Relaxed structures from a DFT study of antisite disorder in TiSi (Pnma); long-range order parameter 0.50, where 1 is ordered and 0 random

They can include metastable forms, forms that only their symmetry keeps from distorting, and reference structures, such as a clean host or a free molecule. Many lattices were held, and may come from another functional. Learned potentials proposed many of the starting structures, and made any amorphous part.

A periodic cell (96 Si and 96 Ti atoms), relaxed in PBEsol with the lattice free:
192
Lattice="-12.3819 0.0568 -0.3445 0.0629 -15.4693 -0.6103 0.3969 0.6274 15.1996" pbc="T T T"
Si -11.757 -10.741 -0.619
Ti -5.358 -9.373 -0.51
Ti -11.732 -15.257 -0.27
Ti -4.561 -12.052 -0.271
Ti -11.571 -2.769 0.048
Ti -7.275 -11.157 0.103
Si -9.572 -1.364 0.128
Si -3.207 -5.222 0.336
Si -5.331 -4.379 0.278
Ti -5.259 -14.636 0.354
Ti -11.059 -8.017 0.364
Si -0.021 -12.957 0.522
Ti -5.015 -7.047 0.537
Si -7.746 -13.928 0.581
Si -9.445 -10.061 0.601
Ti -9.901 -12.775 0.658
Si -5.457 -1.835 0.66
Ti -1.96 -11.473 0.791
Si -12.091 -5.168 0.826
Si -3.278 -0.852 0.755
Ti -3.199 -9.275 0.856
Ti -9.444 -5.325 0.865
Ti -7.815 -3.032 0.98
Ti -7.783 -8.133 1.075
Ti -2.196 -14.265 1.282
Si -0.755 -9.296 1.463
Ti -1.671 -6.898 1.531
Si -6.941 -5.55 1.545
Si -1.141 -1.368 1.803
Ti -1.77 -3.815 1.897
Si -6.149 -12.564 1.95
Ti -11.402 -10.836 2.039
Si -7.237 -0.664 2.027
Ti -5.616 -10.016 2.435
Si -11.889 -2.942 2.506
Si -11.14 -6.638 2.554
Ti -10.142 -0.788 2.566
Si 0.004 -15.171 2.656
Si -9.868 -8.783 2.681
Ti -4.392 -5.251 2.685
Ti -3.719 -12.392 2.774
Ti -8.437 -11.147 2.755
Si -3.813 -7.872 2.783
Si -5.856 -3.13 2.805
Si -6.076 -7.306 2.937
Si -8.684 -6.466 2.946
Ti -4.975 -14.905 3.093
Ti -8.21 -14.263 3.07
Ti -0.717 -12.68 3.094
Si -10.523 -13.047 3.214
Ti -9.808 -4.169 3.233
Ti -3.644 -1.781 3.151
Ti -2.447 -9.94 3.434
Ti -2.135 -14.61 3.982
Si -2.357 -6.411 3.969
Ti -0.271 -5.11 4.039
Ti -7.942 -2.09 4.023
Ti -7.881 -8.326 4.233
Ti -6.775 -5.147 4.215
Si -2.708 -3.927 4.261
Ti -6.369 -12.807 4.378
Si -0.12 -10.029 4.395
Ti -1.127 -1.887 4.5
Si -10.687 -2.113 4.623
Si -7.065 -10.501 4.787
Si -2.401 -12.095 4.934
Ti -10.033 -10.04 4.934
Si -8.971 -12.41 5.045
Si -5.542 -2.212 5.096
Ti -9.954 -6.671 5.246
Ti -11.973 -12.164 5.34
Si -3.44 -8.234 5.278
Si -6.785 -0.018 5.341
Si -4.345 -5.411 5.383
Ti -4.535 -10.595 5.522
Si -11 -4.359 5.455
Si -9.185 -0.431 5.496
Si -8.598 -4.173 5.59
Ti -4.349 -13.748 5.748
Si -3.702 -0.742 5.738
Ti -11.684 0.069 5.74
Si 0.157 -8.033 5.872
Si -6.047 -8.319 5.966
Si -1.006 -4.009 6.182
Ti -1.773 -9.776 6.306
Ti -1.629 -14.04 6.525
Ti -1.956 -6.456 6.53
Ti -7.919 -14.159 6.578
Si -8.552 -8.775 6.669
Si -5.957 -4.086 6.747
Ti -3.36 -3.209 6.651
Si -6.23 -12.171 6.751
Ti -7.526 -6.297 6.761
Ti -7.59 -2.073 6.829
Si -11.772 -10.032 6.873
Si -1.56 -1.148 6.888
Si -11.649 -2.501 7.003
Si -11.882 -6.093 7.109
Si -2.97 -11.909 7.224
Si -11.775 -13.808 7.32
Ti -9.991 -11.9 7.455
Si -5.878 -0.08 7.516
Ti -4.277 -8.023 7.731
Ti -9.868 -4.479 7.74
Si -9.904 -7.23 7.925
Si -5.655 -10.235 8.04
Si -10.002 -0.284 8.048
Si -4.679 -13.461 8.237
Si -5.713 -5.968 8.377
Si -3.238 -5.747 8.533
Ti -3.539 -0.327 8.467
Ti -0.722 -11.723 8.676
Si -8.346 -10.173 8.675
Si -2.517 -9.699 8.715
Ti -0.974 -4.454 8.712
Ti -7.003 -8.077 8.84
Si -4.556 -3.679 8.805
Si -9.052 -14.002 8.926
Si -1.727 -14.173 8.988
Si -8.92 -2.361 8.984
Ti -7.018 -12.362 9.08
Si -6.092 -1.649 9.143
Ti -0.195 -0.851 9.111
Si -6.698 -14.887 9.255
Si -11.293 -9.899 9.309
Si -0.935 -7.14 9.265
Ti -7.017 -3.999 9.28
Si -2.445 -2.406 9.288
Si -8.578 -5.959 9.354
Si -11.319 -3.141 9.428
Si -3.114 -11.814 9.729
Ti -11.252 -5.836 9.743
Ti -11.414 -13.909 9.9
Si -3.035 -7.836 10.134
Ti -9.612 -11.761 10.159
Ti -9.403 -8.301 10.287
Ti -4.728 -9.893 10.412
Ti -4.307 -13.876 10.608
Ti -10.261 -1.04 10.621
Ti -4.93 -6.138 10.694
Si -2.91 -4.513 10.698
Ti -9.415 -3.92 11.027
Ti -4.56 -2.53 11.039
Si 0.316 -11.673 11.171
Ti -1.607 -9.885 11.168
Si 0.305 -8.091 11.218
Ti -7.643 -1.541 11.163
Ti -1.639 -13.207 11.264
Si -5.997 -12.138 11.304
Si -6.509 -8.212 11.28
Ti -2.564 -0.543 11.252
Ti -8.058 -14.13 11.381
Ti -7.801 -10.384 11.374
Ti -0.987 -2.96 11.385
Ti -1.556 -6.382 11.84
Ti -7.908 -6.177 11.785
Si -6.669 -3.899 11.827
Si -11.861 -4.772 11.927
Si -0.132 -0.546 11.881
Ti -10.793 -9.822 12.065
Si -5.777 -0.295 12.082
Si -3.372 -11.547 12.264
Si -3.886 -8.068 12.315
Ti -10.49 -6.975 12.509
Si -11.242 -2.451 12.721
Ti -10.523 -12.488 12.827
Si -5.632 -10.34 12.906
Si -0.098 -14.146 13
Si -5.045 -13.469 13.11
Ti -3.98 -4.866 13.111
Ti -10.423 -0.045 13.098
Si -2.942 -2.508 13.17
Si -5.79 -6.794 13.296
Ti -7.256 -12.412 13.481
Ti -0.876 -11.508 13.469
Ti -7.783 -8.551 13.515
Ti -8.631 -2.446 13.453
Ti -5.681 -2.337 13.606
Si -9.043 -10.684 13.679
Si -2.688 -9.689 13.742
Ti -3.935 -0.235 13.675
Ti -2.554 -13.613 13.797
Ti -0.531 -8.483 13.842
Ti -10.239 -4.563 13.833
Si -9.001 -14.014 14.03
Ti -0.876 -3.813 14.236
Ti -1.044 -1.033 14.242
Si -2.481 -6.768 14.266
Si -8.732 -6.455 14.295
Ti -6.938 -4.725 14.258
Si 0.033 -6.126 14.352
Ti -6.889 0.049 14.441

A periodic cell (96 Si and 96 Ti atoms), relaxed in PBEsol with the lattice free:
192
Lattice="-11.3162 0.2751 -0.0859 0.1574 -12.0005 -10.1537 0.2891 -12.4611 10.6545" pbc="T T T"
Si -1.083 -12.709 -9.347
Si -5.521 -12.979 -8.651
Ti -7.169 -10.844 -8.728
Ti -1.702 -14.6 -7.805
Si -10.853 -12.997 -7.614
Ti -2.378 -11.301 -7.514
Si -5.924 -15.175 -7.319
Si -5.053 -11.005 -7.16
Ti -8.933 -11.682 -6.899
Ti -9.252 -9.017 -6.852
Si -3.32 -8.873 -6.849
Si 0.082 -10.898 -6.703
Ti -4.133 -13.443 -6.465
Si -6.792 -13.059 -6.49
Ti -6.143 -8.646 -6.314
Si -0.092 -15.783 -6.041
Si -8.102 -6.88 -6.045
Ti -0.996 -8.639 -5.655
Si -2.53 -6.614 -5.558
Si -2.471 -15.109 -5.439
Ti -9.001 -13.713 -5.298
Ti -0.605 -13.453 -5.212
Ti -6.735 -11.027 -5.082
Si -4.965 -15.382 -4.995
Si -4.982 -6.634 -5.008
Si -1.436 -11.105 -4.856
Ti -3.889 -10.638 -4.939
Si -7.403 -15.686 -4.825
Ti -10.186 -10.655 -4.384
Ti -10.062 -7.212 -4.378
Si -3.208 -17.199 -4.328
Si -8.197 -9.053 -4.324
Si -0.339 -18.391 -4.178
Ti -9.973 -16.061 -4.196
Si -3.107 -8.393 -4.123
Si -3.46 -12.949 -3.982
Si -3.017 -4.683 -3.974
Ti -6.133 -13.462 -3.914
Ti -5.6 -4.503 -3.821
Si -5.623 -9.022 -3.651
Ti -7.106 -6.811 -3.458
Si -5.607 -17.404 -3.434
Si -10.41 -13.168 -3.181
Ti -6.928 -19.587 -3.142
Si -8.027 -17.275 -3.089
Si -1.931 -14.656 -3.059
Ti -1.606 -6.628 -3.077
Si -10.805 -4.748 -3.128
Ti -0.843 -9.392 -3.031
Si -8.372 -14.377 -2.765
Ti -8.103 -11.703 -2.76
Ti -7.66 -3.149 -2.799
Si -5.363 -11.316 -2.659
Ti -2.232 -19.037 -2.621
Ti -1.283 -12.176 -2.503
Si -0.737 -16.785 -2.373
Ti -4.576 -6.91 -2.421
Si -5.628 -15.277 -2.209
Si -4.704 -19.189 -2.012
Ti -3.534 -9.514 -1.969
Si -10.894 -7.143 -2.014
Si -5.181 -2.592 -1.937
Ti -3.446 -16.678 -1.821
Si -10.412 -10.683 -1.72
Ti -8.921 -8.672 -1.677
Si -10.92 -18.69 -1.494
Ti -3.715 -13.529 -1.509
Ti -8.845 -5.527 -1.544
Ti -3.413 -4.504 -1.535
Ti -9.682 -16.252 -1.372
Si -6.079 -4.982 -1.364
Ti -10.114 -2.648 -1.429
Si -8.51 -18.932 -1.35
Si -6.495 -13.221 -1.232
Ti -3.519 -21.406 -1.133
Ti -6.465 -17.497 -0.932
Ti -6.081 -9.324 -0.941
Ti -0.711 -14.675 -0.751
Si -2.543 -7.28 -0.793
Ti -6.836 -0.917 -0.755
Ti -6.8 -20.909 -0.666
Ti -9.585 -13.124 -0.705
Ti -0.581 -5.375 -0.612
Si -6.998 -7.057 -0.547
Si -1.462 -2.883 -0.522
Si -8.305 -22.985 -0.403
Si -2.554 -11.192 -0.444
Ti -1.065 -20.801 -0.28
Si -7.683 -11.213 -0.305
Ti -0.769 -9.266 -0.292
Si -7.823 -3.439 -0.321
Ti -1.857 -23.497 -0.065
Si -2.853 -18.995 -0.066
Si -7.769 -15.296 -0.064
Si -0.473 -12.149 0.034
Ti -3.521 -1.453 -0.012
Ti -0.953 -17.404 0.13
Ti -4.92 -11.619 0.085
Si -2.84 -15.555 0.263
Ti -5.314 -14.995 0.315
Si -10.324 -7.12 0.256
Si -9.283 -0.521 0.34
Si -5.111 -19.326 0.366
Ti -4.637 -6.313 0.359
Si -4.41 -23.587 0.503
Ti -5.14 -3.337 0.577
Ti -8.958 -17.832 0.844
Si -8.05 -9.003 0.838
Ti -3.708 -9.147 0.885
Si -2.784 -4.565 0.928
Si -10.933 -19.24 1.04
Ti -9.585 -4.82 1.044
Si -10.883 -2.76 0.952
Ti -9.902 -10.623 1.062
Si -8.975 -20.794 1.232
Ti -10.025 -15.18 1.224
Si -2.63 -13.344 1.227
Ti -10.344 -23.089 1.281
Ti -6.915 -5.109 1.297
Si -2.795 -21.599 1.397
Si -5.207 -21.459 1.597
Ti -4.121 -17.341 1.595
Si -6.692 -17.013 1.601
Si -8.707 -12.773 1.703
Ti -1.627 -7.17 1.655
Ti -8.292 -2.231 1.837
Ti -6.874 -19.536 2.145
Si -5.078 -13.139 2.137
Ti -6.739 -10.976 2.056
Ti -1.746 -10.898 2.09
Si -0.667 -4.897 2.091
Si 0.085 -8.949 2.184
Ti -6.311 -7.791 2.194
Si -8.63 -6.765 2.173
Ti -0.045 -13.244 2.275
Ti -0.427 -21.502 2.403
Si 0.243 -17.509 2.443
Ti -7.047 -14.662 2.42
Ti -1.683 -15.694 2.477
Ti -1.798 -19.12 2.58
Si -3.967 -7.207 2.573
Si -4.372 -19.333 3.168
Ti -4.003 -4.748 3.249
Si -4.248 -11.279 3.328
Ti -9.004 -8.937 3.303
Si -9.102 -4.112 3.449
Ti -8.716 -16.83 3.506
Si -4.787 -15.183 3.472
Si -10.828 -10.785 3.525
Ti -10.737 -6.172 3.576
Si -10.334 -19.243 3.667
Si -10.848 -15.283 3.687
Si -8.956 -14.003 3.75
Si -6.439 -5.357 3.839
Ti -2.899 -13.459 3.893
Ti -3.275 -9.117 3.92
Ti -6.075 -17.527 4.075
Si -8.301 -11.207 4.071
Si -2.254 -6.736 4.226
Ti -3.375 -17.063 4.254
Ti -6.164 -12.836 4.445
Ti -6.076 -9.655 4.36
Si -7.491 -7.359 4.542
Ti -0.62 -8.732 4.647
Ti -1.592 -11.207 4.987
Ti -4.891 -7.137 5.048
Si -1.599 -15.385 5.114
Ti -0.236 -17.616 5.169
Si -6.968 -15.299 5.198
Ti 0.247 -13.38 5.15
Si -8.244 -9.338 5.658
Si -8.541 -12.769 5.864
Ti -8.304 -17.334 6.11
Ti -9.676 -15.109 6.099
Ti -4.096 -11.66 6.145
Ti -9.623 -7.259 6.133
Ti -3.99 -14.836 6.204
Ti -10.301 -10.723 6.165
Si -2.764 -9.304 6.346
Si -1.979 -13.328 6.365
Ti -5.23 -9.311 6.812
Ti -6.14 -13.387 7.059
Ti -7.512 -11 7.318
Ti -0.393 -9.008 7.37
Ti -0.944 -15.541 7.626
Si -1.825 -11.137 7.623
Si -10.874 -13.096 7.661
Si -9.15 -9.138 7.907
Si -8.489 -13.205 8.258
Si -3.596 -13.028 8.285
Si -5.414 -11.254 8.492
Si -10.981 -10.845 8.834

A periodic cell (96 Si and 96 Ti atoms), relaxed in PBEsol with the lattice free:
192
Lattice="5.2364 -11.8964 -0.9492 11.6239 8.6323 -0.351 -0.8437 0.7994 15.7739" pbc="T T T"
Ti 13.427 -4.927 -0.735
Ti 9.528 -1.572 -0.501
Si 7.742 -8.147 -0.392
Ti 6.779 -10.543 -0.315
Si 12.999 -0.056 -0.283
Ti 7.993 3.325 -0.308
Si 9.358 1.068 -0.249
Si 13.461 3.46 -0.248
Si 6.763 -5.044 -0.094
Ti 6.692 0.635 -0.111
Ti 5.501 -7.259 0.131
Si 8.653 -3.817 0.221
Ti 11.683 -6.701 0.262
Ti 12.768 -2.47 0.283
Ti 15.326 -0.703 0.261
Si 1.885 -1.181 0.4
Ti 6.412 -2.507 0.523
Si 11.993 1.73 0.611
Ti 8.944 -6.322 0.84
Ti 4.827 2.691 0.927
Ti 3.146 -3.272 1.045
Si 12.183 5.678 1.053
Ti 9.63 5.141 1.203
Si 4.998 -4.798 1.315
Ti 4.334 -0.724 1.332
Si 9.825 2.688 1.489
Ti 3.202 -6.572 1.628
Ti 10.754 -4.14 1.605
Si 10.897 -1.227 1.605
Ti 10.547 7.965 1.563
Si 5.354 -10.579 1.962
Ti 8.604 0.372 1.957
Ti 7.127 -8.717 2.14
Ti 13.496 -4.614 2.072
Si 8.798 -2.254 2.064
Ti 13.201 0.046 2.22
Si 14.507 -2.206 2.273
Ti 12.371 3.326 2.407
Si 5.949 1.017 2.525
Si 3.396 1.272 2.548
Ti 7.4 3.1 2.517
Ti 7.335 -4.373 2.587
Si 5.839 -6.555 2.731
Si 11.479 -6.495 2.807
Si 4.966 -2.762 2.795
Ti 1.682 -0.668 2.831
Si 10.981 0.898 2.86
Ti 6.887 -1.21 3.234
Si 8.361 -6.789 3.306
Ti 4.387 -8.568 3.377
Ti 11.144 5.691 3.373
Ti 12.081 -2.245 3.6
Ti 4.825 3.286 3.581
Si 8.732 4.963 3.678
Ti 2.43 -2.975 3.767
Ti 4.224 -4.997 3.94
Si 14.049 1.833 3.879
Si 9.612 -4.892 3.993
Ti 9.922 2.817 4.047
Si 6.199 -10.207 4.21
Ti 4.433 -0.533 4.181
Ti 9.6 -0.763 4.281
Si 7.897 1.204 4.284
Si 14.029 -3.637 4.356
Si 14.018 -0.754 4.506
Ti 11.233 8.241 4.542
Si 8.149 -3.03 4.587
Ti 11.991 -4.943 4.783
Si 6.933 -8.025 4.874
Si 3.381 1.798 5.037
Si 12.344 3.728 4.955
Ti 5.712 -2.856 5.229
Ti 11.958 1.019 5.207
Ti 7.1 -5.381 5.262
Si 2.205 -0.714 5.333
Ti 9.8 -7.349 5.485
Si 4.808 -6.977 5.466
Ti 7.629 3.645 5.503
Si 12.407 6.056 5.482
Si 10.483 -2.994 5.559
Ti 5.815 1.845 5.766
Si 6.703 -0.526 5.861
Ti 9.889 5.818 5.885
Si 15.565 -3.245 6.03
Ti 4.639 -9.441 6.214
Ti 13.009 -2.243 6.41
Si 4.746 -4.744 6.494
Si 10.558 3.04 6.53
Si 10.415 -0.645 6.623
Ti 3.173 -2.826 6.686
Ti 8.716 1.214 6.702
Ti 4.176 -0.121 6.756
Si 13.831 0.099 6.837
Ti 2.587 -6.134 6.888
Si 13.695 -4.797 6.886
Ti 8.291 -2.324 7.024
Si 8.834 -5.297 7.213
Ti 7.356 -7.45 7.311
Ti 2.217 1.851 7.421
Si 6.857 5.099 7.365
Ti 11.246 -4.634 7.579
Ti 1.084 -0.905 7.628
Si 5.509 -2.066 7.651
Ti 12.392 4.619 7.801
Si 5.043 -6.654 7.946
Si 4.685 2.164 7.983
Ti 11.725 0.875 8.239
Ti 6.511 -4.41 8.305
Si 11.031 -2.217 8.264
Ti 9.331 4.454 8.252
Ti 6.492 0.209 8.387
Si 10.783 6.653 8.43
Si 5.656 -9.03 8.513
Ti 15.539 -2.646 8.578
Ti 7.034 2.867 8.553
Si 13.351 -1.288 8.938
Ti 9.12 -0.552 9.012
Si 9.543 1.999 9.149
Ti 3.868 -4.665 9.166
Si 2.543 -2.466 9.221
Si 13.472 2.596 9.152
Ti 3.736 -0.179 9.299
Ti 3.521 -8.003 9.436
Si 8.066 -6.014 9.429
Si 7.243 -2.187 9.415
Ti 9.351 -3.775 9.455
Si 1.263 0.598 9.51
Si 7.199 5.201 9.701
Si 2.969 2.368 9.832
Ti 4.803 4.39 9.847
Si 11.082 4.934 10.021
Si 4.933 -2.533 10.247
Si 5.661 -6.004 10.289
Si 5.33 1.689 10.307
Si 13.513 -3.249 10.418
Ti 9.184 6.604 10.381
Si 7.879 -8.037 10.624
Ti 11.747 -5.105 10.601
Si 12.712 0.463 10.593
Si 7.747 1.36 10.606
Ti 11.555 2.658 10.722
Ti 11.405 -1.775 10.785
Ti 0.84 -1.475 10.899
Ti 8.807 3.765 11.014
Si 7.506 -4.306 11.092
Si 8.853 -1.73 11.216
Ti 1.872 -4.014 11.289
Ti 14.529 -1.11 11.412
Ti 6.269 -0.669 11.43
Si 5.03 -8.023 11.504
Ti 10.011 0.572 11.498
Ti 9.289 -6.227 11.706
Si 3.081 -0.245 11.671
Ti 0.953 1.759 11.695
Si 4.434 -4.551 11.859
Si 10.091 -3.737 11.946
Ti 2.751 -6.546 12.086
Si 10.695 5.649 12.232
Ti 10.627 8.288 12.287
Si 6.546 4.405 12.611
Ti 12.582 -3.13 12.786
Si 10.264 2.788 12.802
Si 2.535 -2.181 12.888
Si 5.506 1.35 12.905
Si 3.27 1.801 12.86
Si 5.031 -10.123 13.054
Ti 7.27 -8.257 13.055
Ti 12.625 0.196 13.124
Si 12.468 3.68 13.054
Si 5.345 -2.604 13.173
Si 7.823 -2.455 13.243
Ti 7.864 2.111 13.185
Si 5.059 -6.506 13.31
Si 11.35 -5.524 13.289
Si 10.589 -1.511 13.379
Ti 6.835 -4.843 13.464
Ti 8.558 6.137 13.503
Ti 1.586 0.119 13.834
Si 3.669 -8.385 13.996
Si 6.579 -0.457 14.061
Si 10.191 0.789 14.059
Ti 12.188 6.232 14.111
Ti 4.097 -0.622 14.207
Si 4.818 3.586 14.242
Si 8.852 -6.293 14.261
Ti 3.455 -4.123 14.424
Si 13.971 -1.774 14.371
Ti 9.719 -3.776 14.471
Si 13.896 2.166 14.47
Ti 10.27 8.109 14.838
Ti 10.089 4.245 14.882
Si 3.137 1.646 15.229
